Relaxed point defects in Pb5Zr3Ti2O15 (Cm)

Each is one defect in a periodic cell, named by the atoms that it adds and removes. Nearby atoms may have rearranged, and its site needn't be the most stable one. Unless it was free, the lattice is the bulk crystal's, which may come from another functional.

Cr in place of one Zr atom (CrO60Pb20Ti8Zr11, charge +2), loosely relaxed in r2SCAN:
100
Lattice="6.7094 2.8896 6.9401 8.6431 -8.6689 0.0107 10.5767 2.8896 -6.9188" pbc="T T T"
O 15.27 -2.881 -6.077
Pb 15.143 -0.037 -5.617
O 17.869 -4.413 -5.337
O 9.276 1.434 -5.344
Ti 13.426 -2.892 -5.106
O 11.59 2.893 -4.693
Pb 11.407 -0.092 -4.214
Pb 20.038 -2.917 -4.111
O 13.898 -1.423 -4.061
O 13.928 -4.348 -4.036
O 13.879 1.399 -4.035
Zr 18.229 -5.806 -3.745
O 16.231 0.003 -3.354
O 16.229 -5.829 -3.342
O 9.944 -4.142 -2.9
O 9.958 -1.619 -2.894
Pb 7.601 0.097 -2.777
Pb 16.351 -2.879 -2.719
Pb 16.33 2.839 -2.726
O 10.106 1.252 -2.561
O 18.747 -4.292 -2.477
O 18.795 -1.546 -2.502
Zr 14.308 -5.733 -2.358
Zr 14.304 -0.012 -2.392
O 12.293 -5.604 -1.901
O 12.293 -0.132 -1.929
O 21.04 -2.987 -1.832
Pb 12.227 -2.875 -1.378
Pb 3.683 -0.159 -1.366
Pb 12.307 3.064 -1.378
O 6.267 -1.369 -1.265
Pb 20.935 -0.006 -1.349
O 14.983 -4.266 -1.156
O 14.927 -1.521 -1.216
O 6.257 1.395 -1.217
O 14.891 1.499 -1.202
O 14.96 4.248 -1.161
Ti 10.583 -5.891 -0.863
Ti 19.176 -2.871 -0.914
Ti 10.519 0.142 -0.938
O 8.705 -5.721 -0.601
O 8.664 -0.022 -0.63
O 17.319 -2.841 -0.501
O 17.306 2.83 -0.512
Pb 17.262 -5.649 0.021
Pb 8.727 -2.929 -0.009
Pb 17.333 -0.012 0.038
Pb 17.303 5.671 0.037
O 10.971 -4.275 0.129
O 11.019 -1.404 0.117
O 11.07 -7.242 0.226
O 19.653 -4.35 0.205
O 2.37 -1.446 0.171
O 19.727 -1.442 0.173
O 19.707 1.422 0.167
O 11.057 1.454 0.192
Zr 6.685 -5.779 0.375
Zr 15.273 -2.821 0.421
Zr 6.679 -0.006 0.375
Zr 15.276 2.821 0.424
O 13.275 -2.885 0.834
O 4.674 -0.059 0.862
O 13.294 2.945 0.883
Pb 12.981 -0.033 1.151
Pb 13.301 -5.822 1.362
Pb 21.891 -2.849 1.353
O 7.334 -4.28 1.576
O 15.958 -4.33 1.606
O 7.373 -1.452 1.609
O 15.901 -1.267 1.637
O 15.924 1.259 1.635
O 7.289 1.516 1.59
Ti 11.493 -2.938 1.84
Ti 2.865 -0.029 1.845
Ti 11.494 2.938 1.862
O 9.664 -2.89 2.226
O 18.317 -0.027 2.161
O 9.644 2.902 2.227
Pb 18.111 -2.753 2.746
Pb 9.365 -0.008 2.745
O 12.027 -7.253 2.914
O 11.963 -4.376 2.888
O 20.588 -4.309 2.945
O 11.998 -1.424 2.856
O 12.006 1.434 2.872
Cr 16.043 0.019 3.1
Zr 16.337 -5.741 3.206
Zr 7.644 -2.903 3.169
O 14.434 0.016 3.506
O 14.325 -5.741 3.563
Pb 14.414 -2.944 4.187
O 16.82 -4.132 4.421
O 8.203 -1.349 4.412
O 8.184 1.385 4.433
Zr 12.352 -0.015 4.527
Zr 12.445 -5.801 4.565
O 10.458 0.042 5.104
O 13.041 -4.266 5.705
O 13.042 -1.495 5.682
Ti 8.578 -0.032 5.995

Cr in place of one Zr atom (CrO60Pb20Ti8Zr11, atomic moments summing to 1.8 μB), loosely relaxed in r2SCAN:
100
Lattice="6.7094 2.8896 6.9401 8.6431 -8.6689 0.0107 10.5767 2.8896 -6.9188" pbc="T T T"
Pb 10.585 2.881 -6.903
O 15.236 -2.871 -6.022
Pb 15.099 -0.042 -5.628
O 9.229 1.481 -5.354
O 17.914 -4.388 -5.339
Ti 13.362 -2.888 -5.111
O 11.576 2.89 -4.705
O 13.827 -4.335 -4.056
Pb 20.009 -2.884 -4.145
O 13.822 -1.424 -4.054
Pb 11.367 -0.111 -4.148
O 13.883 1.408 -4.033
Zr 18.21 -5.808 -3.743
O 16.208 -5.698 -3.386
O 16.213 -0.028 -3.373
O 9.968 -4.273 -2.79
Pb 16.318 -2.932 -2.752
O 9.96 -1.508 -2.795
Pb 7.841 -0.19 -2.798
O 18.721 -4.261 -2.499
O 18.813 -1.52 -2.503
O 10.086 1.295 -2.527
Zr 14.342 -5.819 -2.362
Zr 14.308 -0.002 -2.387
O 12.323 -5.674 -1.905
O 12.302 -0.091 -1.899
O 21.024 -2.975 -1.841
Pb 12.223 -2.903 -1.396
Pb 3.726 -0.176 -1.37
Pb 20.889 0.036 -1.36
Pb 12.288 3.084 -1.385
O 14.942 -4.252 -1.221
O 14.925 -1.501 -1.21
O 6.264 -1.369 -1.227
O 6.243 1.413 -1.151
O 14.916 1.496 -1.207
O 14.924 4.245 -1.234
Ti 10.575 -5.888 -0.903
Ti 19.152 -2.845 -0.938
Ti 10.579 0.1 -0.886
O 8.692 -5.773 -0.587
O 8.68 -0.04 -0.599
O 17.297 -2.83 -0.534
O 17.299 2.863 -0.538
Pb 17.335 -5.735 0.034
Pb 8.803 -2.886 -0.034
Pb 17.232 -0.008 0.004
O 10.978 -4.313 0.1
O 10.958 -1.493 0.106
O 11.057 -7.249 0.203
O 19.635 -4.322 0.17
O 2.395 -1.451 0.159
O 19.678 -1.407 0.18
O 19.678 1.43 0.181
O 10.998 1.487 0.198
Zr 6.661 -5.774 0.375
Zr 15.274 -2.885 0.385
Zr 6.698 -0.003 0.372
Zr 15.274 2.884 0.39
O 13.271 -2.899 0.826
O 13.277 2.948 0.85
O 4.679 -0.051 0.87
Pb 13.255 -5.83 1.343
Pb 21.831 -2.835 1.334
Pb 13.447 -0.002 1.365
O 15.94 -4.365 1.597
O 7.348 -4.315 1.613
O 7.367 -1.465 1.613
O 15.799 -1.298 1.59
O 15.805 1.317 1.594
O 7.33 1.497 1.591
Ti 11.518 -2.882 1.835
Ti 2.852 -0.028 1.834
Ti 11.519 2.898 1.862
O 9.672 -2.889 2.22
O 18.19 -0.001 2.207
O 9.655 2.886 2.23
Pb 18.122 -2.782 2.794
Pb 9.445 -0.014 2.78
O 11.996 -7.255 2.891
O 11.965 -4.38 2.862
O 20.588 -4.286 2.903
O 11.999 -1.44 2.882
O 12.021 1.465 2.905
Zr 7.624 -2.891 3.147
Cr 16.273 -0.004 3.069
Zr 16.321 -5.757 3.193
O 14.315 -5.848 3.556
O 14.383 -0.003 3.567
Pb 14.565 -2.715 4.153
Pb 5.711 0.043 4.157
O 16.819 -4.182 4.415
O 8.237 -1.376 4.426
O 8.186 1.362 4.422
Zr 12.429 -5.723 4.545
Zr 12.445 -0.017 4.527
O 10.479 0.041 5.084
O 13.019 -1.516 5.721
O 12.986 -4.304 5.784
Ti 8.568 -0.018 5.977

Cr in place of one Zr atom (CrO60Pb20Ti8Zr11, charge -2, atomic moments summing to 3.5 μB), loosely relaxed in r2SCAN:
100
Lattice="6.7094 2.8896 6.9401 8.6431 -8.6689 0.0107 10.5767 2.8896 -6.9188" pbc="T T T"
O 15.244 -2.839 -6.015
Pb 14.902 -0.055 -5.737
O 9.179 1.529 -5.389
O 17.925 -4.334 -5.336
Ti 13.335 -2.902 -5.193
O 11.55 2.932 -4.72
Pb 19.985 -2.894 -4.162
Pb 11.371 -0.242 -4.122
O 13.861 -4.354 -4.034
O 13.803 -1.386 -4.025
O 13.903 1.482 -3.976
Zr 9.594 2.84 -3.765
O 16.246 -5.644 -3.402
O 16.231 0.014 -3.336
Pb 16.342 -3.012 -2.764
Pb 7.936 -0.264 -2.788
Pb 16.114 2.899 -2.82
O 10.073 -4.404 -2.602
O 10.072 -1.507 -2.625
O 18.693 -4.25 -2.509
O 18.84 -1.468 -2.477
O 10.067 1.303 -2.503
Zr 14.37 -5.817 -2.399
Zr 14.332 -0.058 -2.407
O 12.398 -5.74 -1.878
O 21.01 -2.998 -1.856
O 12.334 -0.089 -1.862
Pb 12.089 -2.894 -1.5
Pb 3.523 -0.025 -1.424
Pb 20.794 0.122 -1.42
Pb 12.363 3.097 -1.392
O 14.781 4.176 -1.278
O 15.005 -4.272 -1.223
O 14.989 -1.482 -1.159
O 6.364 -1.415 -1.176
O 14.949 1.46 -1.196
O 6.353 1.433 -1.15
Ti 10.491 -5.783 -1.014
Ti 19.178 -2.847 -0.952
Ti 10.595 0.06 -0.901
O 8.671 -5.822 -0.598
O 8.711 -0.104 -0.565
O 17.265 2.94 -0.577
O 17.327 -2.835 -0.522
Pb 8.59 -8.568 -0.002
Pb 8.73 -2.74 -0.029
Pb 17.16 -0.116 -0.014
Pb 8.743 2.922 0.02
O 11.039 -4.365 0.141
O 11.058 -7.197 0.154
O 19.697 -4.378 0.203
O 10.994 -1.533 0.158
O 2.433 -1.406 0.212
O 19.705 -1.434 0.23
O 10.993 1.421 0.22
O 19.677 1.471 0.227
Zr 6.633 -5.737 0.355
Zr 15.24 -2.928 0.383
Zr 6.629 0.031 0.357
Zr 15.31 2.878 0.382
O 13.305 2.836 0.84
O 13.286 -2.932 0.866
O 4.68 0.029 0.9
Pb 12.97 -5.797 1.171
Pb 21.809 -2.76 1.318
Pb 13.406 0.073 1.378
O 15.979 -4.392 1.595
O 7.356 -4.305 1.616
O 7.407 -1.431 1.61
O 15.866 -1.393 1.618
O 15.838 1.35 1.639
O 7.455 1.427 1.62
Ti 11.509 -2.838 1.821
Ti 2.816 -0.038 1.801
Ti 11.527 2.924 1.834
O 9.677 -2.862 2.232
O 18.187 -0.016 2.24
O 9.695 2.884 2.239
Pb 9.381 0.031 2.699
Pb 18.128 -2.788 2.794
O 11.945 -7.209 2.857
O 11.947 -4.363 2.88
O 20.656 -4.319 2.913
O 12.026 -1.44 2.899
O 12.046 1.436 2.91
Cr 16.303 -0.039 3.037
Zr 7.595 -2.881 3.132
Zr 16.253 -5.765 3.16
O 14.398 -0.062 3.585
O 14.328 -5.918 3.659
Pb 14.53 -2.56 4.082
O 16.906 -4.287 4.428
O 8.256 -1.379 4.439
O 8.316 1.41 4.431
Zr 12.421 -5.697 4.511
Zr 12.396 0.035 4.536
O 10.503 -0.033 5.165
O 13.044 -1.527 5.675
O 12.974 -4.369 5.853
Ti 8.511 0.013 5.919

Cr in place of one Zr atom (CrO60Pb20Ti8Zr11, charge -1, atomic moments summing to 2.7 μB), loosely relaxed in r2SCAN:
100
Lattice="6.7094 2.8896 6.9401 8.6431 -8.6689 0.0107 10.5767 2.8896 -6.9188" pbc="T T T"
O 15.235 -2.861 -6.013
Pb 15.064 -0.028 -5.639
O 9.202 1.517 -5.376
O 17.938 -4.353 -5.334
Ti 13.367 -2.89 -5.12
O 11.573 2.905 -4.72
Pb 20.001 -2.888 -4.154
O 13.821 -4.342 -4.066
Pb 11.339 -0.141 -4.121
O 13.818 -1.425 -4.049
O 13.893 1.426 -4.026
Zr 18.202 -5.804 -3.758
O 16.208 -5.679 -3.399
O 16.212 -0.037 -3.389
Pb 7.92 -0.284 -2.823
Pb 16.327 -2.944 -2.75
O 10.051 -4.332 -2.633
O 10.055 -1.452 -2.637
O 18.723 -4.254 -2.502
O 18.813 -1.511 -2.499
O 10.094 1.331 -2.534
Zr 14.347 -5.823 -2.371
Zr 14.322 -0.006 -2.382
O 12.344 -5.704 -1.891
O 12.334 -0.053 -1.869
O 21.024 -2.964 -1.845
Pb 12.047 -2.895 -1.511
Pb 3.702 -0.101 -1.359
Pb 20.841 0.04 -1.385
Pb 12.27 3.035 -1.385
O 14.914 4.229 -1.258
O 14.97 -4.256 -1.241
O 14.979 -1.483 -1.199
O 6.271 -1.373 -1.229
O 14.949 1.481 -1.195
O 6.208 1.435 -1.118
Ti 10.563 -5.832 -0.933
Ti 19.152 -2.858 -0.941
Ti 10.566 0.059 -0.911
O 8.69 -5.787 -0.572
O 8.668 -0.017 -0.588
O 17.31 -2.839 -0.532
O 17.301 2.881 -0.545
Pb 8.638 -8.61 0.011
Pb 8.782 -2.895 -0.019
Pb 17.2 -0.037 0.003
Pb 8.691 2.892 0.018
O 10.982 -4.307 0.137
O 10.962 -1.481 0.138
O 11.054 -7.238 0.168
O 19.655 -4.327 0.17
O 2.411 -1.449 0.158
O 19.68 -1.406 0.176
O 19.68 1.434 0.183
O 10.991 1.481 0.169
Zr 6.644 -5.767 0.361
Zr 15.241 -2.906 0.372
Zr 6.693 -0.006 0.355
Zr 15.281 2.892 0.382
O 13.278 2.922 0.84
O 13.274 -2.891 0.853
O 4.673 -0.032 0.867
Pb 13.242 -5.832 1.33
Pb 21.809 -2.848 1.317
Pb 13.411 -0.028 1.37
O 15.92 -4.393 1.585
O 7.363 -4.316 1.604
O 7.359 -1.467 1.61
O 15.827 -1.359 1.61
O 15.843 1.376 1.629
O 7.346 1.478 1.588
Ti 11.53 -2.887 1.826
Ti 2.845 -0.022 1.831
Ti 11.519 2.89 1.854
O 9.676 -2.881 2.23
O 18.201 -0.008 2.217
O 9.657 2.867 2.222
Pb 18.074 -2.741 2.814
Pb 9.441 -0.019 2.772
O 11.979 -7.242 2.878
O 11.972 -4.373 2.873
O 20.608 -4.307 2.9
O 12.006 -1.432 2.879
O 12.013 1.443 2.888
Cr 16.289 0 3.029
Zr 7.618 -2.891 3.139
Zr 16.314 -5.761 3.183
O 14.312 -5.884 3.554
O 14.38 0.006 3.576
Pb 14.639 -2.628 4.134
Pb 5.714 0.063 4.147
O 16.818 -4.222 4.42
O 8.237 -1.393 4.433
O 8.184 1.347 4.416
Zr 12.422 -5.717 4.545
Zr 12.427 -0.013 4.532
O 10.47 0.015 5.08
O 13.031 -1.508 5.721
O 12.989 -4.341 5.826
Ti 8.563 -0.002 5.976

Cr in place of one Zr atom (CrO60Pb20Ti8Zr11, charge +1, atomic moments summing to 0.9 μB), loosely relaxed in r2SCAN:
100
Lattice="6.7094 2.8896 6.9401 8.6431 -8.6689 0.0107 10.5767 2.8896 -6.9188" pbc="T T T"
O 15.283 -2.84 -6.09
Pb 15.231 -0.108 -5.591
O 9.291 1.431 -5.351
O 17.864 -4.411 -5.316
Ti 13.479 -2.906 -5.109
O 11.605 2.902 -4.688
Pb 11.315 -0.171 -4.215
Pb 20.089 -2.957 -4.102
O 13.97 -4.358 -4.039
O 13.947 -1.453 -4.034
O 13.943 1.406 -4.024
Zr 18.225 -5.808 -3.754
O 16.233 -5.897 -3.325
O 16.255 -0.041 -3.342
O 10.057 -4.136 -2.777
O 10.088 -1.624 -2.782
Pb 7.549 0.134 -2.815
Pb 16.381 -2.831 -2.693
Pb 16.377 2.825 -2.72
O 10.107 1.251 -2.575
O 18.766 -4.328 -2.458
O 18.788 -1.581 -2.507
Zr 14.284 -5.701 -2.356
Zr 14.303 -0.017 -2.385
O 12.298 -5.631 -1.862
O 12.328 -0.093 -1.89
O 21.051 -3.003 -1.842
Pb 11.975 -2.843 -1.603
Pb 3.744 -0.105 -1.36
Pb 20.957 0.019 -1.355
Pb 12.281 3.03 -1.38
O 6.19 -1.352 -1.255
O 14.996 -1.489 -1.18
O 6.186 1.385 -1.238
O 14.932 1.485 -1.188
O 14.993 4.248 -1.157
O 15.021 -4.291 -1.118
Ti 10.48 0.141 -0.972
Ti 10.588 -5.862 -0.881
Ti 19.195 -2.864 -0.91
O 8.689 -5.661 -0.588
O 8.62 0.03 -0.628
O 17.348 -2.847 -0.483
O 17.33 2.841 -0.498
Pb 17.252 -5.589 0.004
Pb 8.73 -2.995 -0.033
Pb 17.344 5.63 0.032
O 10.949 -4.218 0.14
O 10.989 -1.379 0.09
Pb 17.328 -0.019 0.057
O 11.043 -7.198 0.22
O 19.671 -4.348 0.212
O 2.377 -1.412 0.163
O 19.761 -1.438 0.165
O 19.734 1.445 0.171
O 11.047 1.457 0.161
Zr 6.704 -5.806 0.371
Zr 15.209 -2.826 0.422
Zr 6.711 -0.015 0.369
Zr 15.272 2.809 0.424
O 4.667 0.036 0.846
O 13.28 -2.816 0.947
O 13.302 2.956 0.886
Pb 12.906 -0.148 1.088
Pb 13.38 -5.979 1.337
Pb 21.867 -2.941 1.353
O 7.161 1.593 1.549
O 7.278 -4.259 1.562
O 16.009 -4.281 1.628
O 7.311 -1.426 1.657
O 15.956 -1.309 1.691
O 15.98 1.316 1.69
Ti 11.496 -3.009 1.823
Ti 2.877 -0.067 1.85
Ti 11.48 2.909 1.856
O 9.632 -2.896 2.21
O 18.371 -0.034 2.158
O 9.631 2.846 2.221
Pb 17.982 -2.678 2.719
Pb 9.422 -0.049 2.771
O 11.911 -4.388 2.918
O 20.609 -4.349 2.95
O 11.914 -1.412 2.855
O 3.39 1.404 2.907
O 11.993 1.427 2.867
Cr 16.02 0.017 3.107
Zr 16.35 -5.745 3.207
Zr 7.674 -2.913 3.169
O 14.328 -5.728 3.558
O 14.439 0.012 3.561
Pb 14.443 -2.944 4.18
O 16.776 -4.139 4.442
O 8.215 -1.379 4.431
O 8.145 1.359 4.413
Zr 12.353 -0.019 4.509
Zr 12.464 -5.817 4.562
O 10.439 0.038 5.064
O 13.043 -4.268 5.7
O 13.005 -1.496 5.681
Ti 8.604 -0.019 6.007

Cu in place of one Pb atom (CuO60Pb19Ti8Zr12, charge -1), loosely relaxed in r2SCAN:
100
Lattice="6.7094 2.8896 6.9401 8.6431 -8.6689 0.0107 10.5767 2.8896 -6.9188" pbc="T T T"
O 15.209 -2.86 -6.1
Pb 15.131 -0.004 -5.627
O 9.247 1.496 -5.397
O 17.886 -4.355 -5.335
Ti 13.456 -2.887 -5.088
O 11.572 2.917 -4.741
Pb 20.004 -2.874 -4.167
Pb 11.35 -0.053 -4.151
O 13.913 -4.34 -4.048
O 13.968 -1.431 -4.032
O 13.847 1.425 -4.042
Zr 18.219 -5.781 -3.777
O 16.234 -5.837 -3.375
O 16.213 0.119 -3.378
Pb 16.316 -2.893 -2.768
Pb 7.756 0.03 -2.756
Pb 16.287 2.893 -2.744
O 18.71 -1.534 -2.555
O 10.147 -4.4 -2.528
O 18.786 -4.275 -2.528
O 10.082 -1.407 -2.525
O 10.132 1.351 -2.541
Zr 14.331 -5.779 -2.398
Zr 14.319 0.009 -2.362
O 12.373 -5.823 -1.877
O 21.002 -2.853 -1.884
O 12.346 -0.073 -1.835
Pb 12.18 -2.809 -1.405
Pb 3.598 0.017 -1.419
Pb 20.9 0.088 -1.385
Pb 12.229 2.932 -1.364
O 15.018 -1.497 -1.257
O 6.254 1.322 -1.273
O 14.919 -4.269 -1.206
O 6.457 -1.463 -1.212
O 14.91 1.552 -1.236
O 14.92 4.273 -1.22
Ti 10.561 -5.764 -0.956
Ti 19.162 -2.85 -0.974
Ti 10.562 0.024 -0.886
O 17.307 -2.941 -0.616
O 8.684 0.085 -0.586
O 17.302 2.917 -0.602
O 8.699 -5.756 -0.526
Pb 8.582 -2.855 -0.074
Pb 17.42 0.034 -0.013
Pb 8.741 2.899 -0.024
O 19.678 -4.282 0.13
O 11.08 -7.211 0.166
O 11.12 -4.338 0.153
O 10.9 -1.514 0.171
O 2.338 -1.382 0.156
O 19.604 -1.374 0.156
O 10.99 1.529 0.172
O 19.658 1.477 0.175
Zr 6.626 -5.77 0.366
Zr 15.331 -2.853 0.355
Zr 6.651 0.014 0.356
Zr 15.259 2.845 0.394
O 4.666 -0.065 0.846
O 13.314 -2.735 0.891
O 13.284 2.997 0.891
Pb 13.113 -5.768 1.261
Pb 21.795 -3.011 1.29
O 16.252 -1.443 1.526
O 7.285 1.515 1.544
O 15.943 -4.325 1.602
O 7.17 -4.242 1.563
O 7.386 -1.455 1.555
O 16.05 1.44 1.591
Ti 11.394 -2.875 1.821
Ti 2.833 -0.02 1.802
Ti 11.524 2.81 1.863
Cu 13.59 -1.263 2.064
O 9.576 -3.042 2.165
O 9.631 2.928 2.175
O 18.341 0.097 2.263
Pb 18.103 -2.937 2.746
O 11.959 -4.355 2.839
Pb 9.505 0.016 2.78
O 11.983 -7.221 2.864
O 20.572 -4.294 2.862
O 11.689 -1.487 3.007
Zr 16.276 -5.792 3.126
Zr 7.614 -2.864 3.139
Zr 16.274 -0.023 3.111
O 11.866 1.523 3.051
O 14.269 -0.095 3.427
O 14.298 -5.759 3.56
Pb 14.491 -3.025 4.236
O 16.796 -4.255 4.417
O 8.256 -1.372 4.397
O 8.223 1.383 4.39
Zr 12.391 -5.778 4.522
Zr 12.418 0.005 4.5
O 10.467 0.043 5.133
O 13.039 -4.294 5.716
O 13.023 -1.527 5.682
Ti 8.593 0.048 5.971
Pb 6.709 2.86 6.918

Cu in place of one Pb atom (CuO60Pb19Ti8Zr12, charge +1), loosely relaxed in r2SCAN:
100
Lattice="6.7094 2.8896 6.9401 8.6431 -8.6689 0.0107 10.5767 2.8896 -6.9188" pbc="T T T"
O 15.248 -2.824 -6.048
Pb 15.33 -0.156 -5.608
O 9.107 1.597 -5.425
O 17.863 -4.3 -5.233
Ti 13.51 -2.979 -5.084
O 11.568 2.824 -4.718
Pb 11.63 -0.233 -4.304
Pb 20.102 -2.928 -4.097
O 13.876 -1.407 -4.062
O 13.963 1.449 -4.045
O 13.918 -4.324 -3.945
Zr 9.664 2.874 -3.764
O 16.271 -5.909 -3.392
O 16.254 -0.06 -3.358
Pb 7.605 0.136 -2.836
Pb 16.522 -2.868 -2.72
O 10.333 -4.347 -2.55
O 18.747 -1.54 -2.536
O 10.031 1.315 -2.474
Zr 14.362 -5.725 -2.38
O 18.74 -4.276 -2.449
O 10.312 -1.487 -2.437
Zr 14.386 -0.054 -2.363
O 12.398 0.109 -1.994
O 21.006 -2.906 -1.822
O 12.455 -5.712 -1.686
Pb 12.215 -3.011 -1.507
Pb 3.634 -0.043 -1.41
Pb 21.044 -0.02 -1.357
Pb 12.489 2.667 -1.375
O 6.089 -1.292 -1.283
O 14.974 -1.532 -1.176
Ti 10.458 -0.045 -1.185
O 6.423 1.429 -1.232
O 14.849 1.551 -1.205
O 14.966 4.279 -1.21
O 15.141 -4.34 -1.135
Ti 10.503 -5.796 -1.02
Ti 19.261 -2.967 -0.884
O 8.602 -5.572 -0.646
O 8.673 -0.12 -0.594
O 17.39 -2.794 -0.521
O 17.313 2.984 -0.497
Pb 17.202 -5.703 -0.054
Pb 8.687 -2.96 -0.067
Pb 17.513 -0.218 -0.045
O 2.355 -1.345 0.136
O 19.696 1.487 0.15
O 10.949 -7.116 0.176
O 10.936 -4.16 0.156
O 19.67 -1.401 0.205
O 11.179 -1.319 0.225
O 11.18 1.297 0.211
O 19.627 -4.403 0.278
Zr 6.643 -0.003 0.342
Zr 6.703 -5.82 0.376
Zr 15.214 -2.857 0.4
Zr 15.35 2.798 0.422
O 4.625 0.151 0.819
O 13.306 -3.081 0.926
O 13.343 3.071 0.857
Pb 13.137 -5.907 1.211
Pb 22.169 -3.103 1.283
Cu 11.72 -0.014 1.407
O 7.171 -4.175 1.493
O 7.271 1.541 1.549
O 16.12 -4.307 1.567
O 7.22 -1.406 1.647
Ti 11.477 -2.99 1.734
O 16.07 -1.464 1.657
Ti 2.873 -0.068 1.823
O 15.99 1.5 1.772
Ti 11.459 2.99 1.784
O 9.603 -2.85 2.174
O 18.348 0.047 2.198
O 9.676 2.81 2.274
Pb 18.043 -2.825 2.693
O 11.964 -1.324 2.71
O 12.031 1.304 2.679
Pb 9.191 0.102 2.785
O 11.89 -7.201 2.886
O 11.841 -4.301 2.939
O 11.994 4.238 2.997
Zr 16.235 -5.688 3.144
Zr 16.205 -0.013 3.139
Zr 7.699 -2.881 3.152
O 14.256 -5.71 3.504
O 14.402 -0.145 3.927
Pb 14.26 -2.783 4.142
Pb 5.805 0.006 4.186
O 16.83 -4.169 4.425
O 8.094 -1.316 4.434
O 8.054 1.428 4.389
Zr 12.426 -5.81 4.537
Zr 12.387 0.041 4.456
O 10.364 0.115 4.989
O 12.736 -1.571 5.632
O 12.946 -4.265 5.733
Ti 8.644 -0.023 5.971
Pb 6.825 2.689 6.865

Cu in place of one Pb atom (CuO60Pb19Ti8Zr12, charge -3), loosely relaxed in r2SCAN:
100
Lattice="6.7094 2.8896 6.9401 8.6431 -8.6689 0.0107 10.5767 2.8896 -6.9188" pbc="T T T"
O 15.204 -3.006 -6.144
Pb 15.088 0.036 -5.648
O 17.67 -4.472 -5.32
O 9.476 1.397 -5.271
Ti 13.487 -2.932 -5.094
Ti 13.508 2.917 -4.64
O 11.615 3.013 -4.643
Pb 20.029 -2.866 -4.179
Pb 11.361 -0.147 -4.221
O 13.637 1.031 -4.18
O 13.993 -4.417 -4.078
O 14.026 -1.581 -3.994
Zr 9.674 2.862 -3.713
O 16.29 -5.98 -3.368
O 16.192 0.258 -3.375
Pb 16.456 -2.834 -2.77
Pb 7.701 0.061 -2.746
O 10.115 -4.415 -2.537
O 18.703 -4.23 -2.498
O 10.1 -1.487 -2.493
O 18.578 -1.483 -2.495
O 10.093 1.281 -2.474
Zr 14.355 -5.762 -2.403
Zr 14.309 0.04 -2.398
Cu 14.033 2.925 -2.136
O 20.925 -2.726 -1.958
O 12.413 -5.682 -1.9
O 12.362 -0.211 -1.794
Pb 12.11 -2.828 -1.476
Pb 21.017 -0.211 -1.433
Pb 3.442 -0.032 -1.429
O 15.078 -1.482 -1.263
O 15.025 -4.286 -1.228
O 6.272 1.377 -1.187
Ti 10.392 -5.766 -1.058
O 6.212 -1.39 -1.147
Ti 10.556 0.083 -0.981
O 14.721 1.434 -0.979
Ti 19.227 -3.01 -0.916
O 14.705 4.407 -0.877
O 17.244 2.953 -0.658
O 8.589 -5.863 -0.579
O 17.354 -2.957 -0.513
O 8.644 -0.085 -0.547
Pb 8.697 -2.585 -0.097
O 11.046 -7.176 -0.004
Pb 17.349 -5.622 -0.026
O 2.273 -1.462 0.042
Pb 0.221 -0.191 0
Pb 17.448 -0.179 -0.022
O 19.631 -1.458 0.138
O 11.016 -4.404 0.175
O 10.903 -1.571 0.173
Zr 6.691 -5.775 0.349
O 19.672 -4.375 0.266
Zr 15.223 -2.86 0.329
O 11.046 1.291 0.276
O 19.617 1.438 0.264
Zr 6.539 0.047 0.405
Zr 15.328 2.882 0.43
O 13.265 -2.853 0.816
Pb 12.874 -5.66 0.969
O 4.619 -0.06 1.187
Pb 13.115 0.287 1.196
O 13.405 2.784 1.217
Pb 22.142 -2.757 1.29
O 15.932 -4.368 1.533
O 7.309 -1.473 1.535
O 7.094 -4.322 1.646
O 15.984 -1.434 1.564
O 16.08 1.399 1.616
O 7.271 1.463 1.628
Ti 11.448 -2.783 1.803
Ti 11.537 3.023 1.77
O 9.612 2.843 2.146
O 9.597 -2.971 2.223
O 18.347 -0.1 2.272
O 11.748 -6.729 2.636
Pb 9.578 0.32 2.619
Pb 18.154 -2.829 2.772
O 12.056 -4.157 2.92
O 11.909 -1.385 2.88
O 11.803 1.418 2.921
O 20.512 -4.345 2.977
Zr 16.211 -5.699 3.107
Zr 7.644 -2.872 3.119
Zr 16.193 -0.037 3.132
O 14.244 0.072 3.558
O 14.313 -5.813 3.766
Pb 6.114 -0.002 3.949
Pb 14.027 -2.985 4.057
O 8.259 1.453 4.328
O 16.903 -4.242 4.356
O 8.114 -1.355 4.429
Zr 12.364 -5.909 4.481
Zr 12.356 0.048 4.538
O 10.4 -0.025 5.099
O 12.795 -4.235 5.645
O 12.941 -1.542 5.659
Ti 8.626 -0.126 5.951
